Relaxed structures from a DFT study of atomic O adsorbed on Mo(110) precovered with 8.9 Cl per nm²

They can include metastable forms and reference structures, such as a clean host or a free molecule. Learned potentials proposed many of the starting structures, and made any amorphous part.

A slab (Cl10Mo64O), relaxed in rev-vdW-DF2 with the first 32 atoms held:
75
Lattice="10.9074 0 0 -3.6358 10.2836 0 0 0 22.5" pbc="T T F"
Mo 0 0 6
Mo 2.727 0 6
Mo 5.454 0 6
Mo 8.181 0 6
Mo -0.909 2.571 6
Mo 1.818 2.571 6
Mo 4.545 2.571 6
Mo 7.272 2.571 6
Mo -1.818 5.142 6
Mo 0.909 5.142 6
Mo 3.636 5.142 6
Mo 6.363 5.142 6
Mo -2.727 7.713 6
Mo 0 7.713 6
Mo 2.727 7.713 6
Mo 5.454 7.713 6
Mo 0.909 1.285 8.226
Mo 3.636 1.285 8.226
Mo 6.363 1.285 8.226
Mo 9.089 1.285 8.226
Mo 0 3.856 8.226
Mo 2.727 3.856 8.226
Mo 5.454 3.856 8.226
Mo 8.181 3.856 8.226
Mo -0.909 6.427 8.226
Mo 1.818 6.427 8.226
Mo 4.545 6.427 8.226
Mo 7.272 6.427 8.226
Mo -1.818 8.998 8.226
Mo 0.909 8.998 8.226
Mo 3.636 8.998 8.226
Mo 6.363 8.998 8.226
Mo 0.012 0.02 10.438
Mo -0.896 2.575 10.413
Mo 1.796 2.561 10.399
Mo 0.912 5.148 10.445
Mo 3.628 5.126 10.416
Mo 5.456 7.717 10.397
Mo 2.73 -0.001 10.457
Mo 8.187 0.012 10.472
Mo 4.541 2.568 10.468
Mo 7.238 2.587 10.502
Mo 6.345 5.155 10.484
Mo 9.071 5.172 10.499
Mo 0.023 7.695 10.521
Mo 2.736 7.715 10.451
Mo 8.165 7.708 10.485
Mo 1.824 10.28 10.541
Mo 2.734 3.817 12.486
Mo 4.553 6.454 12.529
Mo 6.335 9.012 12.536
Mo 0.919 1.285 12.649
Mo 6.374 1.296 12.635
Mo 8.208 3.824 12.565
Mo -0.898 6.396 12.627
Mo 3.511 1.324 12.681
Mo 9.028 1.46 12.708
Mo -0.047 3.828 12.659
Mo 1.844 6.437 12.727
Mo -1.781 9.002 12.681
Mo 0.925 8.979 12.658
Mo 3.687 8.995 12.704
Mo 5.401 3.941 12.844
Mo 7.19 6.461 12.83
O -3.22 9.919 13.743
Cl 3.67 4.953 14.522
Cl 7.75 0.458 14.602
Cl 5.07 2.129 14.572
Cl -0.235 2.223 14.629
Cl 7.143 4.566 14.64
Cl 0.372 5.417 14.567
Cl -2.102 7.302 14.591
Cl 5.635 7.586 14.59
Cl 2.222 8.094 14.637
Cl -0.357 9.933 14.605

A slab (Cl10Mo64O), relaxed in rev-vdW-DF2 with the first 32 atoms held:
75
Lattice="10.9074 0 0 -3.6358 10.2836 0 0 0 22.5" pbc="T T F"
Mo 0 0 6
Mo 2.727 0 6
Mo 5.454 0 6
Mo 8.181 0 6
Mo -0.909 2.571 6
Mo 1.818 2.571 6
Mo 4.545 2.571 6
Mo 7.272 2.571 6
Mo -1.818 5.142 6
Mo 0.909 5.142 6
Mo 3.636 5.142 6
Mo 6.363 5.142 6
Mo -2.727 7.713 6
Mo 0 7.713 6
Mo 2.727 7.713 6
Mo 5.454 7.713 6
Mo 0.909 1.285 8.226
Mo 3.636 1.285 8.226
Mo 6.363 1.285 8.226
Mo 9.089 1.285 8.226
Mo 0 3.856 8.226
Mo 2.727 3.856 8.226
Mo 5.454 3.856 8.226
Mo 8.181 3.856 8.226
Mo -0.909 6.427 8.226
Mo 1.818 6.427 8.226
Mo 4.545 6.427 8.226
Mo 7.272 6.427 8.226
Mo -1.818 8.998 8.226
Mo 0.909 8.998 8.226
Mo 3.636 8.998 8.226
Mo 6.363 8.998 8.226
Mo 2.719 0.006 10.358
Mo 5.427 0.011 10.434
Mo 7.263 2.55 10.441
Mo 1.828 2.571 10.434
Mo 4.541 2.581 10.425
Mo 6.373 5.15 10.358
Mo -2.725 7.721 10.444
Mo -0.906 2.569 10.525
Mo -1.81 5.147 10.482
Mo 0.91 5.138 10.509
Mo 3.655 5.136 10.474
Mo -0.012 7.736 10.488
Mo 2.738 7.706 10.508
Mo 5.47 7.706 10.485
Mo 4.558 10.271 10.511
Mo 7.265 10.274 10.491
Mo 3.574 1.137 12.533
Mo 5.626 3.978 12.501
Mo 7.17 6.311 12.55
Mo -1.713 9.134 12.533
Mo 1.825 6.396 12.591
Mo 3.514 9.058 12.593
Mo 6.355 1.317 12.653
Mo 9.062 1.269 12.654
Mo 0.916 1.372 12.667
Mo 2.793 3.82 12.731
Mo 8.231 3.79 12.682
Mo 0.033 3.857 12.659
Mo -0.959 6.468 12.753
Mo 4.531 6.453 12.832
Mo 0.99 8.949 12.787
Mo 6.411 8.899 12.783
O 3.077 5.485 13.879
Cl 4.523 2.617 14.306
Cl -2.728 7.73 14.384
Cl 10.427 0.392 14.564
Cl -1.338 4.725 14.598
Cl 6 5.378 14.616
Cl 4.602 8.296 14.646
Cl -0.424 10.055 14.609
Cl 7.705 2.013 14.658
Cl 1.325 3.016 14.661
Cl 0.748 7.21 14.652

A slab (Cl10Mo64O), relaxed in rev-vdW-DF2 with the first 32 atoms held:
75
Lattice="10.9074 0 0 -3.6358 10.2836 0 0 0 22.5" pbc="T T F"
Mo 0 0 6
Mo 2.727 0 6
Mo 5.454 0 6
Mo 8.181 0 6
Mo -0.909 2.571 6
Mo 1.818 2.571 6
Mo 4.545 2.571 6
Mo 7.272 2.571 6
Mo -1.818 5.142 6
Mo 0.909 5.142 6
Mo 3.636 5.142 6
Mo 6.363 5.142 6
Mo -2.727 7.713 6
Mo 0 7.713 6
Mo 2.727 7.713 6
Mo 5.454 7.713 6
Mo 0.909 1.285 8.226
Mo 3.636 1.285 8.226
Mo 6.363 1.285 8.226
Mo 9.089 1.285 8.226
Mo 0 3.856 8.226
Mo 2.727 3.856 8.226
Mo 5.454 3.856 8.226
Mo 8.181 3.856 8.226
Mo -0.909 6.427 8.226
Mo 1.818 6.427 8.226
Mo 4.545 6.427 8.226
Mo 7.272 6.427 8.226
Mo -1.818 8.998 8.226
Mo 0.909 8.998 8.226
Mo 3.636 8.998 8.226
Mo 6.363 8.998 8.226
Mo 0.013 0.028 10.447
Mo 1.796 2.559 10.437
Mo 4.496 2.596 10.437
Mo 9.991 2.572 10.436
Mo -2.723 7.712 10.446
Mo 5.46 7.749 10.376
Mo 8.175 0.003 10.474
Mo 7.241 2.578 10.46
Mo -1.805 5.148 10.468
Mo 0.921 5.14 10.457
Mo 6.336 5.133 10.452
Mo 3.64 5.151 10.454
Mo 0.04 7.683 10.518
Mo 2.762 7.7 10.504
Mo -0.907 10.279 10.488
Mo 1.821 10.26 10.515
Mo 6.181 1.394 12.562
Mo 2.642 3.679 12.566
Mo 8.118 3.869 12.593
Mo 7.327 6.49 12.553
Mo 4.724 6.638 12.568
Mo 0.948 8.94 12.619
Mo 6.363 9.064 12.594
Mo 0.821 1.266 12.664
Mo 8.93 1.366 12.683
Mo -0.128 3.819 12.681
Mo 5.431 3.927 12.702
Mo 1.879 6.286 12.731
Mo -0.881 6.366 12.657
Mo -1.787 8.94 12.727
Mo 3.638 1.225 12.755
Mo 3.749 9.11 12.871
O -3.16 9.912 13.809
Cl 3.797 5.184 14.343
Cl 7.347 0.712 14.597
Cl -0.547 2.191 14.589
Cl 0.347 5.391 14.628
Cl -2.289 7.156 14.586
Cl 2.171 8.029 14.58
Cl 5.282 8.103 14.647
Cl -0.29 9.785 14.587
Cl 2.619 2.413 14.714
Cl 6.949 4.073 14.754

A slab (Cl10Mo64O), relaxed in rev-vdW-DF2 with the first 32 atoms held:
75
Lattice="10.9074 0 0 -3.6358 10.2836 0 0 0 22.5" pbc="T T F"
Mo 0 0 6
Mo 2.727 0 6
Mo 5.454 0 6
Mo 8.181 0 6
Mo -0.909 2.571 6
Mo 1.818 2.571 6
Mo 4.545 2.571 6
Mo 7.272 2.571 6
Mo -1.818 5.142 6
Mo 0.909 5.142 6
Mo 3.636 5.142 6
Mo 6.363 5.142 6
Mo -2.727 7.713 6
Mo 0 7.713 6
Mo 2.727 7.713 6
Mo 5.454 7.713 6
Mo 0.909 1.285 8.226
Mo 3.636 1.285 8.226
Mo 6.363 1.285 8.226
Mo 9.089 1.285 8.226
Mo 0 3.856 8.226
Mo 2.727 3.856 8.226
Mo 5.454 3.856 8.226
Mo 8.181 3.856 8.226
Mo -0.909 6.427 8.226
Mo 1.818 6.427 8.226
Mo 4.545 6.427 8.226
Mo 7.272 6.427 8.226
Mo -1.818 8.998 8.226
Mo 0.909 8.998 8.226
Mo 3.636 8.998 8.226
Mo 6.363 8.998 8.226
Mo 4.546 2.561 10.427
Mo 9.966 2.598 10.437
Mo -1.813 5.136 10.441
Mo 6.366 5.152 10.441
Mo -0.007 7.726 10.424
Mo 5.461 0.017 10.473
Mo 8.159 0.015 10.511
Mo 1.802 2.575 10.466
Mo 7.25 2.572 10.499
Mo 0.893 5.126 10.474
Mo 3.647 5.16 10.469
Mo -2.68 7.692 10.453
Mo 2.724 7.716 10.454
Mo 5.465 7.704 10.473
Mo -3.621 10.274 10.472
Mo -0.911 10.263 10.454
Mo 0.756 1.348 12.547
Mo 3.57 1.268 12.61
Mo 2.691 3.831 12.595
Mo 8.221 3.838 12.595
Mo 5.374 3.916 12.629
Mo -0.841 6.432 12.629
Mo 7.238 6.425 12.598
Mo 1.863 6.48 12.569
Mo 0.961 9.007 12.636
Mo 6.41 8.959 12.569
Mo 9.129 1.257 12.705
Mo 4.506 6.425 12.739
Mo 3.711 9.001 12.661
Mo 6.185 1.354 12.816
Mo 0.025 3.874 12.758
Mo -1.755 9.001 12.807
O 5.163 9.861 13.815
Cl 1.958 0.589 14.533
Cl 7.906 2.217 14.593
Cl 4.727 2.402 14.586
Cl -1.403 4.924 14.584
Cl 5.927 5.405 14.586
Cl -0.294 7.972 14.578
Cl 7.51 8.134 14.607
Cl 2.381 9.801 14.587
Cl 1.542 3.755 14.779
Cl 3.021 6.671 14.758

A slab (Cl10Mo64), relaxed in rev-vdW-DF2 with the first 32 atoms held:
74
Lattice="10.9074 0 0 -3.6358 10.2836 0 0 0 22.5" pbc="T T F"
Mo 0 0 6
Mo 2.727 0 6
Mo 5.454 0 6
Mo 8.181 0 6
Mo -0.909 2.571 6
Mo 1.818 2.571 6
Mo 4.545 2.571 6
Mo 7.272 2.571 6
Mo -1.818 5.142 6
Mo 0.909 5.142 6
Mo 3.636 5.142 6
Mo 6.363 5.142 6
Mo -2.727 7.713 6
Mo 0 7.713 6
Mo 2.727 7.713 6
Mo 5.454 7.713 6
Mo 0.909 1.285 8.226
Mo 3.636 1.285 8.226
Mo 6.363 1.285 8.226
Mo 9.089 1.285 8.226
Mo 0 3.856 8.226
Mo 2.727 3.856 8.226
Mo 5.454 3.856 8.226
Mo 8.181 3.856 8.226
Mo -0.909 6.427 8.226
Mo 1.818 6.427 8.226
Mo 4.545 6.427 8.226
Mo 7.272 6.427 8.226
Mo -1.818 8.998 8.226
Mo 0.909 8.998 8.226
Mo 3.636 8.998 8.226
Mo 6.363 8.998 8.226
Mo 2.712 0.001 10.356
Mo 5.417 0.009 10.427
Mo 4.545 2.571 10.415
Mo 3.672 5.133 10.427
Mo 6.378 5.141 10.356
Mo -2.727 7.713 10.448
Mo -0.909 2.571 10.519
Mo 1.834 2.585 10.455
Mo 7.256 2.556 10.454
Mo -1.811 5.149 10.489
Mo 0.901 5.147 10.505
Mo -0.01 7.72 10.512
Mo 2.727 7.713 10.496
Mo 5.464 7.705 10.512
Mo 4.553 10.278 10.505
Mo 7.265 10.277 10.489
Mo 3.574 1.074 12.522
Mo 5.516 4.068 12.522
Mo 1.959 6.328 12.585
Mo 7.167 6.288 12.558
Mo -1.712 9.136 12.559
Mo 3.495 9.097 12.585
Mo 0.864 1.349 12.664
Mo 6.335 1.34 12.657
Mo 9.062 1.283 12.669
Mo 2.754 3.803 12.657
Mo 8.227 3.79 12.666
Mo 0.028 3.86 12.669
Mo -0.994 6.469 12.753
Mo 4.461 6.495 12.792
Mo 0.995 8.932 12.793
Mo 6.449 8.956 12.755
Cl 4.547 2.569 14.266
Cl -2.727 7.713 14.386
Cl 10.414 0.413 14.607
Cl 7.696 2.061 14.645
Cl 1.395 3.08 14.645
Cl -1.324 4.728 14.609
Cl 5.864 5.425 14.623
Cl 0.895 7.137 14.614
Cl 4.561 8.288 14.613
Cl -0.409 10.001 14.623
